Relaxed structures: Pbcn Mo2C(101) on F-43m AlSb(110)

3 cells of Mo2C(101) on 5 of AlSb(110), with [010] along [001]; the film is strained by +3.4% and +2.0% in the plane and −1.9% along its normal. The learned potential PET-MAD placed the film on the substrate, for up to three pairs of terminations. DFT then relaxed up to 6 Å on each side of the interface, with the rest of the substrate held and the rest of the film rigid, and the same atoms of each slab alone.

The interface (55 Al, 42 C, 84 Mo and 55 Sb atoms), relaxed in r2SCAN+rVV10:
236
Lattice="0 6.1652 0 -21.7972 0 0 0 0 48" pbc="T T F"
Sb -19.622 1.735 6.854
Sb -15.262 1.735 6.854
Sb -10.903 1.735 6.854
Sb -6.543 1.735 6.854
Sb -2.184 1.735 6.854
Al -17.445 0.486 7.664
Al -13.085 0.486 7.664
Al -8.726 0.486 7.664
Al -4.366 0.486 7.664
Al -0.007 0.486 7.664
Al -19.615 3.056 9.182
Al -15.256 3.056 9.182
Al -10.896 3.056 9.182
Al -6.537 3.056 9.182
Al -2.177 3.056 9.182
Sb -17.436 4.606 9.32
Sb -13.076 4.606 9.32
Sb -8.717 4.606 9.32
Sb -4.357 4.606 9.32
Sb 0.002 4.606 9.32
Sb -19.616 1.57 11.435
Sb -15.257 1.57 11.435
Sb -10.897 1.57 11.435
Sb -6.538 1.57 11.435
Sb -2.178 1.57 11.435
Al -17.439 0.02 11.48
Al -13.079 0.02 11.48
Al -8.72 0.02 11.48
Al -4.36 0.02 11.48
Al -0.001 0.02 11.48
Al -19.617 3.083 13.637
Al -15.258 3.083 13.637
Al -10.899 3.083 13.637
Al -6.539 3.083 13.637
Al -2.18 3.083 13.637
Sb -17.438 4.624 13.637
Sb -13.078 4.624 13.637
Sb -8.719 4.624 13.637
Sb -4.359 4.624 13.637
Sb 0 4.624 13.637
Al -17.438 0 15.817
Al -13.078 0 15.817
Al -8.719 0 15.817
Al -4.359 0 15.817
Al 0 0 15.817
Sb -19.617 1.541 15.817
Sb -15.258 1.541 15.817
Sb -10.899 1.541 15.817
Sb -6.539 1.541 15.817
Sb -2.18 1.541 15.817
Al -19.617 3.083 17.997
Al -15.258 3.083 17.997
Al -10.899 3.083 17.997
Al -6.539 3.083 17.997
Al -2.18 3.083 17.997
Sb -17.438 4.624 17.997
Sb -13.078 4.624 17.997
Sb -8.719 4.624 17.997
Sb -4.359 4.624 17.997
Sb 0 4.624 17.997
Al -17.438 0 20.176
Al -13.078 0 20.176
Al -8.719 0 20.176
Al -4.359 0 20.176
Al 0 0 20.176
Sb -19.617 1.541 20.176
Sb -15.258 1.541 20.176
Sb -10.899 1.541 20.176
Sb -6.539 1.541 20.176
Sb -2.18 1.541 20.176
Al -19.617 3.083 22.356
Al -15.258 3.083 22.356
Al -10.899 3.083 22.356
Al -6.539 3.083 22.356
Al -2.18 3.083 22.356
Sb -17.438 4.624 22.356
Sb -13.078 4.624 22.356
Sb -8.719 4.624 22.356
Sb -4.359 4.624 22.356
Sb 0 4.624 22.356
Al -13.123 0.051 24.447
Sb -10.85 1.414 24.372
Al -17.427 0.051 24.49
Al -8.58 0.053 24.492
Sb -2.153 1.46 24.531
Sb -19.628 1.597 24.572
Sb -15.237 1.571 24.556
Sb -6.404 1.571 24.623
Al -21.726 6.094 24.623
Al -4.323 6.062 24.659
Al -10.843 3.19 26.269
Sb -17.242 4.39 26.458
Sb -8.517 4.457 26.475
Sb -12.998 4.751 26.636
Al -2.175 3.033 26.68
Al -14.952 2.903 26.876
Al -6.29 2.97 26.94
Sb -0.018 4.574 26.879
Al -19.526 3.014 26.972
Sb -4.214 4.755 27.081
Sb -19.078 0.423 27.897
Sb -11.983 2.023 28.348
Al -14.025 0.48 28.668
Al -16.049 4.726 28.806
Al -9.343 5.138 28.838
Sb -8.939 1.719 28.949
Sb -1.994 1.719 29.038
Sb -16.484 1.785 29.08
Mo -5.957 4.525 29.419
Mo -20.55 4.815 29.356
Al -6.015 1.887 29.471
Mo -13.482 4.271 29.48
Al -20.741 2.07 29.562
Mo -18.444 3.437 30.408
Mo -3.84 3.399 30.423
C -5.903 0.146 30.53
Mo -11.06 0.247 30.479
Mo -10.944 3.308 30.496
C -13.183 0.032 30.56
Mo -3.766 0.187 30.556
C -2.323 4.826 30.578
C -16.946 4.864 30.616
C -20.53 0.212 30.697
Mo -18.4 0.276 30.654
C -9.53 4.823 30.782
Mo -15.312 0.074 31.035
Mo -0.829 0.08 31.044
Mo -8.022 3.317 31.039
Mo -0.888 3.384 31.047
Mo -7.984 0.091 31.058
Mo -15.395 3.435 31.128
Mo -12.987 1.656 32.103
Mo -20.344 4.818 32.133
Mo -13 4.778 32.088
Mo -5.753 4.827 32.113
Mo -5.712 1.644 32.183
Mo -20.32 1.703 32.201
C -15.138 1.713 32.387
C -7.87 1.701 32.417
C -0.666 1.721 32.41
C -11.508 3.218 32.426
C -4.266 3.234 32.397
C -18.822 3.253 32.394
Mo -10.002 1.688 32.64
Mo -2.795 1.664 32.606
Mo -17.298 1.74 32.658
Mo -17.386 4.83 32.689
Mo -2.816 4.812 32.702
Mo -10.037 4.782 32.76
Mo -14.976 3.281 33.822
Mo -7.739 3.298 33.815
Mo -0.484 3.307 33.798
Mo -15.039 0.211 33.884
Mo -7.778 0.206 33.913
Mo -0.535 0.225 33.903
C -17.168 0.235 34.138
C -9.916 0.233 34.149
C -2.657 0.227 34.137
C -20.832 4.828 34.143
C -13.553 4.824 34.118
C -6.285 4.814 34.136
Mo -19.304 0.181 34.4
Mo -12.06 0.214 34.365
Mo -4.797 0.183 34.389
Mo -19.327 3.335 34.437
Mo -12.076 3.31 34.427
Mo -4.812 3.3 34.418
Mo -17.034 1.747 35.596
Mo -9.768 1.747 35.596
Mo -2.503 1.747 35.596
Mo -17.015 4.81 35.551
Mo -9.75 4.81 35.551
Mo -2.484 4.81 35.551
C -19.165 1.725 35.845
C -11.899 1.725 35.845
C -4.633 1.725 35.845
C -15.527 3.284 35.847
C -8.261 3.284 35.847
C -0.995 3.284 35.847
Mo -21.294 1.729 36.09
Mo -14.028 1.729 36.09
Mo -6.762 1.729 36.09
Mo -21.316 4.807 36.143
Mo -14.051 4.807 36.143
Mo -6.785 4.807 36.143
Mo -19 3.312 37.225
Mo -11.734 3.312 37.225
Mo -4.469 3.312 37.225
Mo -19.033 0.253 37.326
Mo -11.767 0.253 37.326
Mo -4.502 0.253 37.326
C -21.164 0.206 37.57
C -13.898 0.206 37.57
C -6.633 0.206 37.57
C -17.551 4.855 37.554
C -10.285 4.855 37.554
C -3.02 4.855 37.554
Mo -16.008 0.188 37.819
Mo -8.743 0.188 37.819
Mo -1.477 0.188 37.819
Mo -16.083 3.301 37.845
Mo -8.817 3.301 37.845
Mo -1.551 3.301 37.845
Mo -20.963 1.752 39.043
Mo -13.697 1.752 39.043
Mo -6.432 1.752 39.043
Mo -20.906 4.757 39.031
Mo -13.641 4.757 39.031
Mo -6.375 4.757 39.031
C -15.871 1.766 39.275
C -8.605 1.766 39.275
C -1.339 1.766 39.275
C -19.474 3.253 39.349
C -12.208 3.253 39.349
C -4.942 3.253 39.349
Mo -18.031 1.774 39.426
Mo -10.765 1.774 39.426
Mo -3.5 1.774 39.426
Mo -17.974 4.745 39.553
Mo -10.708 4.745 39.553
Mo -3.442 4.745 39.553
Mo -15.609 3.536 40.435
Mo -8.343 3.536 40.435
Mo -1.077 3.536 40.435
Mo -15.942 0.2 40.57
Mo -8.677 0.2 40.57
Mo -1.411 0.2 40.57
Mo -20.085 0.175 40.864
Mo -12.819 0.175 40.864
Mo -5.554 0.175 40.864
C -18.005 0.267 40.878
C -10.739 0.267 40.878
C -3.473 0.267 40.878
C -21.63 5.019 41.087
C -14.364 5.019 41.087
C -7.099 5.019 41.087

The strained slab of Pbcn Mo2C(101) alone (42 C and 84 Mo atoms), relaxed in r2SCAN+rVV10:
126
Lattice="0 6.1652 0 -21.7972 0 0 0 0 25.6" pbc="T T F"
Mo -20.474 4.308 7.094
Mo -13.208 4.308 7.093
Mo -5.943 4.307 7.094
C -16.757 4.749 7.814
C -9.491 4.749 7.814
C -2.225 4.749 7.814
C -20.391 0.022 7.922
C -13.125 0.022 7.922
C -5.859 0.022 7.921
Mo -18.245 3.308 7.886
Mo -10.979 3.308 7.886
Mo -3.714 3.308 7.886
Mo -18.224 0.049 8.097
Mo -10.959 0.049 8.097
Mo -3.693 0.049 8.097
Mo -15.269 3.395 8.508
Mo -8.003 3.395 8.508
Mo -0.737 3.395 8.508
Mo -15.214 6.079 8.474
Mo -7.948 6.079 8.474
Mo -0.683 6.079 8.474
Mo -20.232 1.571 9.404
Mo -12.967 1.571 9.404
Mo -5.701 1.571 9.403
Mo -20.194 4.662 9.529
Mo -12.928 4.662 9.529
Mo -5.662 4.662 9.529
C -15.078 1.621 9.72
C -7.812 1.621 9.72
C -0.546 1.621 9.72
C -18.694 3.107 9.82
C -11.429 3.107 9.82
C -4.163 3.107 9.82
Mo -17.222 1.554 9.965
Mo -9.956 1.554 9.965
Mo -2.69 1.554 9.965
Mo -17.256 4.704 10.086
Mo -9.99 4.704 10.086
Mo -2.725 4.704 10.086
Mo -14.96 0.106 11.239
Mo -7.694 0.106 11.239
Mo -0.428 0.106 11.239
Mo -14.915 3.164 11.185
Mo -7.649 3.164 11.185
Mo -0.383 3.164 11.185
C -17.09 0.115 11.51
C -9.825 0.115 11.51
C -2.559 0.115 11.51
C -20.744 4.71 11.544
C -13.478 4.71 11.544
C -6.212 4.71 11.544
Mo -19.226 0.085 11.773
Mo -11.96 0.085 11.773
Mo -4.695 0.084 11.773
Mo -19.266 3.175 11.813
Mo -12 3.175 11.813
Mo -4.734 3.175 11.813
Mo -16.928 4.688 12.932
Mo -9.662 4.688 12.932
Mo -2.396 4.688 12.932
Mo -16.946 1.625 12.976
Mo -9.68 1.625 12.976
Mo -2.415 1.625 12.976
C -19.077 1.603 13.226
C -11.811 1.603 13.226
C -4.545 1.603 13.226
C -15.439 3.162 13.228
C -8.173 3.162 13.228
C -0.907 3.162 13.228
Mo -21.206 1.607 13.471
Mo -13.94 1.607 13.471
Mo -6.674 1.607 13.471
Mo -21.228 4.685 13.524
Mo -13.963 4.685 13.524
Mo -6.697 4.685 13.524
Mo -18.912 3.189 14.606
Mo -11.646 3.189 14.606
Mo -4.381 3.189 14.606
Mo -18.945 0.131 14.707
Mo -11.68 0.131 14.707
Mo -4.414 0.131 14.707
C -17.463 4.733 14.934
C -10.197 4.733 14.934
C -2.932 4.733 14.934
C -21.076 0.084 14.951
C -13.81 0.084 14.951
C -6.545 0.084 14.951
Mo -15.92 0.066 15.199
Mo -8.655 0.066 15.199
Mo -1.389 0.066 15.199
Mo -15.995 3.179 15.226
Mo -8.729 3.179 15.226
Mo -1.464 3.179 15.226
Mo -20.875 1.63 16.424
Mo -13.61 1.63 16.424
Mo -6.344 1.63 16.424
Mo -20.819 4.635 16.411
Mo -13.553 4.635 16.411
Mo -6.287 4.635 16.411
C -15.783 1.644 16.655
C -8.517 1.644 16.655
C -1.251 1.644 16.655
C -19.386 3.131 16.73
C -12.12 3.131 16.73
C -4.854 3.131 16.73
Mo -17.943 1.652 16.807
Mo -10.678 1.652 16.807
Mo -3.412 1.652 16.807
Mo -17.886 4.623 16.934
Mo -10.62 4.623 16.934
Mo -3.355 4.623 16.934
Mo -15.521 3.414 17.816
Mo -8.255 3.414 17.816
Mo -0.99 3.414 17.816
Mo -15.854 0.078 17.95
Mo -8.589 0.078 17.95
Mo -1.323 0.078 17.95
Mo -19.997 0.053 18.244
Mo -12.731 0.053 18.244
Mo -5.466 0.053 18.244
C -17.917 0.145 18.259
C -10.651 0.145 18.259
C -3.385 0.145 18.259
C -21.542 4.897 18.468
C -14.277 4.897 18.468
C -7.011 4.897 18.468

The interface (55 Al, 42 C, 84 Mo and 55 Sb atoms), relaxed in r2SCAN+rVV10:
236
Lattice="0 6.1652 0 -21.7972 0 0 0 0 48" pbc="T T F"
Sb -19.622 1.735 6.811
Sb -15.262 1.735 6.811
Sb -10.903 1.735 6.811
Sb -6.543 1.735 6.811
Sb -2.184 1.735 6.811
Al -17.445 0.486 7.622
Al -13.085 0.486 7.622
Al -8.726 0.486 7.622
Al -4.366 0.486 7.622
Al -0.007 0.486 7.622
Al -19.615 3.056 9.139
Al -15.256 3.056 9.139
Al -10.896 3.056 9.139
Al -6.537 3.056 9.139
Al -2.177 3.056 9.139
Sb -17.436 4.606 9.278
Sb -13.076 4.606 9.278
Sb -8.717 4.606 9.278
Sb -4.357 4.606 9.278
Sb 0.002 4.606 9.278
Al -17.439 0.02 11.437
Al -13.079 0.02 11.437
Al -8.72 0.02 11.437
Al -4.36 0.02 11.437
Al -0.001 0.02 11.437
Sb -19.616 1.57 11.392
Sb -15.257 1.57 11.392
Sb -10.897 1.57 11.392
Sb -6.538 1.57 11.392
Sb -2.178 1.57 11.392
Al -19.617 3.083 13.594
Al -15.258 3.083 13.594
Al -10.899 3.083 13.594
Al -6.539 3.083 13.594
Al -2.18 3.083 13.594
Sb -17.438 4.624 13.594
Sb -13.078 4.624 13.594
Sb -8.719 4.624 13.594
Sb -4.359 4.624 13.594
Sb 0 4.624 13.594
Al -17.438 0 15.774
Al -13.078 0 15.774
Al -8.719 0 15.774
Al -4.359 0 15.774
Al 0 0 15.774
Sb -19.617 1.541 15.774
Sb -15.258 1.541 15.774
Sb -10.899 1.541 15.774
Sb -6.539 1.541 15.774
Sb -2.18 1.541 15.774
Al -19.617 3.083 17.954
Al -15.258 3.083 17.954
Al -10.899 3.083 17.954
Al -6.539 3.083 17.954
Al -2.18 3.083 17.954
Sb -17.438 4.624 17.954
Sb -13.078 4.624 17.954
Sb -8.719 4.624 17.954
Sb -4.359 4.624 17.954
Sb 0 4.624 17.954
Al -17.438 0 20.134
Al -13.078 0 20.134
Al -8.719 0 20.134
Al -4.359 0 20.134
Al 0 0 20.134
Sb -19.617 1.541 20.134
Sb -15.258 1.541 20.134
Sb -10.899 1.541 20.134
Sb -6.539 1.541 20.134
Sb -2.18 1.541 20.134
Al -19.617 3.083 22.313
Al -15.258 3.083 22.313
Al -10.899 3.083 22.313
Al -6.539 3.083 22.313
Al -2.18 3.083 22.313
Sb -17.438 4.624 22.313
Sb -13.078 4.624 22.313
Sb -8.719 4.624 22.313
Sb -4.359 4.624 22.313
Sb 0 4.624 22.313
Al -4.329 0.048 24.414
Sb -19.641 1.475 24.388
Sb -6.548 1.495 24.411
Sb -2.133 1.478 24.377
Al -17.419 0.036 24.46
Sb -15.214 1.53 24.505
Al 0 6.119 24.495
Sb -10.919 1.586 24.61
Al -13.075 6.099 24.638
Al -8.739 6.144 24.584
Al -19.743 3.121 26.419
Al -6.514 3.157 26.448
Al -2.121 3.028 26.464
Sb -17.479 4.497 26.489
Sb -4.239 4.574 26.469
Al -15.23 2.992 26.736
Sb -0.076 4.69 26.73
Al -10.849 3.164 26.84
Sb -8.621 4.716 26.904
Sb -13.142 4.719 27.095
Sb -20.37 1.686 28.536
Sb -5.726 1.725 28.502
Al -18.018 5.762 28.704
Al -3.622 5.818 28.689
Sb -16.539 1.806 28.753
Sb -1.735 1.76 28.794
Sb -10.632 1.831 29.134
Al -7.589 5.1 29.494
Al -0.148 5.137 29.489
Al -14.734 5.019 29.559
Mo -12.421 0.175 30.466
Mo -19.756 0.149 30.574
Mo -5.364 0.19 30.563
C -18.264 4.842 30.594
C -11.045 4.885 30.621
C -3.843 4.858 30.56
C -14.546 3.314 30.72
Mo -19.864 3.384 30.728
Mo -12.47 3.36 30.706
C -7.467 3.367 30.706
Mo -5.415 3.418 30.687
C -0.102 3.396 30.751
Mo -2.336 0.217 31.035
Mo -16.66 3.46 30.979
Mo -2.152 3.512 30.994
Mo -16.751 0.191 31.087
Mo -9.473 3.52 31.108
Mo -9.602 0.146 31.157
Mo -14.53 4.996 32.193
Mo -7.295 5.04 32.19
Mo -0.004 5.056 32.177
Mo -21.783 1.902 32.261
Mo -14.491 1.959 32.276
Mo -7.271 1.959 32.272
C -13.031 0.355 32.378
C -16.622 1.89 32.394
C -9.39 1.876 32.443
C -2.127 1.888 32.38
C -20.248 0.341 32.539
C -5.758 0.361 32.53
Mo -18.755 1.877 32.646
Mo -4.261 1.896 32.636
Mo -11.543 1.907 32.658
Mo -4.232 4.992 32.74
Mo -18.71 4.974 32.757
Mo -11.547 4.985 32.774
Mo -16.485 0.3 33.849
Mo -9.231 0.307 33.85
Mo -1.992 0.287 33.837
Mo -16.497 3.396 33.922
Mo -1.998 3.383 33.917
Mo -9.271 3.38 33.952
C -4.122 3.382 34.145
C -18.644 3.371 34.154
C -11.384 3.384 34.181
C -7.757 4.939 34.173
C -0.492 4.934 34.161
C -15 4.952 34.176
Mo -20.781 3.38 34.421
Mo -13.518 3.39 34.422
Mo -6.24 3.404 34.423
Mo -20.771 0.257 34.521
Mo -13.493 0.3 34.466
Mo -6.249 0.27 34.515
Mo -18.512 1.865 35.633
Mo -11.246 1.865 35.633
Mo -3.98 1.865 35.633
Mo -18.493 4.967 35.588
Mo -11.227 4.967 35.588
Mo -3.962 4.967 35.588
C -17.005 0.328 35.884
C -9.739 0.328 35.884
C -2.473 0.328 35.884
C -20.643 1.887 35.883
C -13.377 1.887 35.883
C -6.111 1.887 35.883
Mo -15.506 1.883 36.127
Mo -8.24 1.883 36.127
Mo -0.974 1.883 36.127
Mo -15.528 4.97 36.18
Mo -8.263 4.97 36.18
Mo -0.997 4.97 36.18
Mo -20.468 0.315 37.3
Mo -13.203 0.315 37.3
Mo -5.937 0.315 37.3
Mo -20.488 3.392 37.335
Mo -13.223 3.392 37.335
Mo -5.957 3.392 37.335
C -15.366 3.39 37.559
C -8.1 3.39 37.559
C -0.835 3.39 37.559
C -19.023 4.945 37.618
C -11.757 4.945 37.618
C -4.492 4.945 37.618
Mo -17.553 0.313 37.89
Mo -10.287 0.313 37.89
Mo -3.021 0.313 37.89
Mo -17.48 3.438 37.851
Mo -10.215 3.438 37.851
Mo -2.949 3.438 37.851
Mo -15.211 4.928 39.018
Mo -7.945 4.928 39.018
Mo -0.679 4.928 39.018
Mo -15.204 1.939 39.097
Mo -7.938 1.939 39.097
Mo -0.673 1.939 39.097
C -20.985 0.352 39.318
C -13.719 0.352 39.318
C -6.453 0.352 39.318
C -17.351 1.899 39.321
C -10.085 1.899 39.321
C -2.82 1.899 39.321
Mo -19.468 1.884 39.524
Mo -12.203 1.884 39.524
Mo -4.937 1.884 39.524
Mo -19.447 5.025 39.649
Mo -12.181 5.025 39.649
Mo -4.916 5.025 39.649
Mo -17.044 0.168 40.496
Mo -9.778 0.168 40.496
Mo -2.513 0.168 40.496
Mo -17.314 3.526 40.626
Mo -10.048 3.526 40.626
Mo -2.782 3.526 40.626
Mo -21.461 3.396 41.002
C -19.395 3.377 40.96
Mo -14.196 3.396 41.002
C -12.129 3.377 40.96
Mo -6.93 3.396 41.002
C -4.863 3.377 40.96
Mo -21.713 0.26 41.15
Mo -14.447 0.26 41.15
Mo -7.182 0.26 41.15
C -15.752 4.816 41.261
C -8.487 4.816 41.261
C -1.221 4.816 41.261

The strained slab of Pbcn Mo2C(101) alone (42 C and 84 Mo atoms), relaxed in r2SCAN+rVV10:
126
Lattice="0 6.1652 0 -21.7972 0 0 0 0 24" pbc="T T F"
C -18.255 4.812 6.587
C -10.99 4.812 6.588
C -3.723 4.812 6.587
Mo -19.54 0.277 6.726
Mo -12.274 0.277 6.726
Mo -5.008 0.277 6.726
Mo -19.816 3.402 6.903
C -14.625 3.384 6.896
Mo -12.55 3.401 6.903
C -7.36 3.384 6.896
Mo -5.285 3.402 6.903
C -0.094 3.384 6.896
Mo -16.668 3.537 7.228
Mo -9.402 3.537 7.228
Mo -2.136 3.537 7.228
Mo -16.935 0.144 7.405
Mo -9.669 0.144 7.405
Mo -2.404 0.144 7.405
Mo -14.529 5.045 8.223
Mo -7.264 5.045 8.223
Mo 0.002 5.045 8.223
Mo -14.544 1.887 8.333
Mo -7.278 1.888 8.333
Mo -0.013 1.888 8.333
C -16.656 1.923 8.543
C -9.39 1.923 8.543
C -2.124 1.923 8.543
C -20.266 0.362 8.561
C -13 0.362 8.561
C -5.734 0.362 8.561
Mo -18.795 1.941 8.779
Mo -11.529 1.941 8.779
Mo -4.263 1.941 8.779
Mo -18.806 4.925 8.832
Mo -11.541 4.925 8.832
Mo -4.275 4.925 8.832
Mo -16.458 0.319 9.975
Mo -9.193 0.319 9.975
Mo -1.927 0.319 9.975
Mo -16.523 3.418 10.047
Mo -9.257 3.418 10.047
Mo -1.992 3.417 10.047
C -14.997 4.958 10.239
C -7.731 4.958 10.239
C -0.466 4.958 10.239
C -18.641 3.396 10.314
C -11.375 3.396 10.314
C -4.109 3.396 10.314
Mo -20.77 0.306 10.584
Mo -13.505 0.306 10.584
Mo -6.239 0.306 10.584
Mo -20.774 3.412 10.555
Mo -13.509 3.412 10.555
Mo -6.243 3.412 10.555
Mo -18.498 1.877 11.749
Mo -11.233 1.877 11.749
Mo -3.967 1.877 11.749
Mo -18.48 4.979 11.705
Mo -11.214 4.979 11.705
Mo -3.949 4.979 11.705
C -16.991 0.341 12.001
C -9.726 0.341 12.001
C -2.46 0.341 12.001
C -20.629 1.899 11.999
C -13.364 1.899 11.999
C -6.098 1.899 11.999
Mo -15.492 1.895 12.243
Mo -8.226 1.895 12.243
Mo -0.961 1.895 12.243
Mo -15.515 4.982 12.297
Mo -8.249 4.982 12.297
Mo -0.984 4.982 12.297
Mo -20.455 0.327 13.416
Mo -13.189 0.327 13.416
Mo -5.924 0.327 13.416
Mo -20.475 3.404 13.451
Mo -13.21 3.404 13.451
Mo -5.944 3.404 13.451
C -15.353 3.402 13.676
C -8.087 3.402 13.676
C -0.821 3.402 13.676
C -19.01 4.957 13.735
C -11.744 4.957 13.735
C -4.478 4.957 13.735
Mo -17.54 0.326 14.006
Mo -10.274 0.326 14.006
Mo -3.008 0.326 14.006
Mo -17.467 3.45 13.968
Mo -10.201 3.45 13.968
Mo -2.936 3.45 13.968
Mo -15.197 4.94 15.135
Mo -7.932 4.94 15.135
Mo -0.666 4.94 15.135
Mo -15.191 1.951 15.213
Mo -7.925 1.951 15.213
Mo -0.659 1.951 15.213
C -20.971 0.365 15.434
C -13.706 0.365 15.434
C -6.44 0.365 15.434
C -17.338 1.911 15.438
C -10.072 1.911 15.438
C -2.806 1.911 15.438
Mo -19.455 1.896 15.641
Mo -12.189 1.896 15.641
Mo -4.924 1.896 15.641
Mo -19.434 5.037 15.765
Mo -12.168 5.037 15.765
Mo -4.902 5.037 15.765
Mo -17.031 0.18 16.613
Mo -9.765 0.18 16.613
Mo -2.499 0.18 16.613
Mo -17.3 3.538 16.742
Mo -10.034 3.538 16.742
Mo -2.769 3.538 16.742
Mo -21.448 3.409 17.118
C -19.381 3.389 17.077
Mo -14.182 3.409 17.118
C -12.116 3.389 17.077
Mo -6.917 3.409 17.118
C -4.85 3.389 17.077
Mo -21.7 0.272 17.266
Mo -14.434 0.272 17.266
Mo -7.168 0.272 17.266
C -15.739 4.828 17.377
C -8.473 4.828 17.377
C -1.208 4.828 17.377
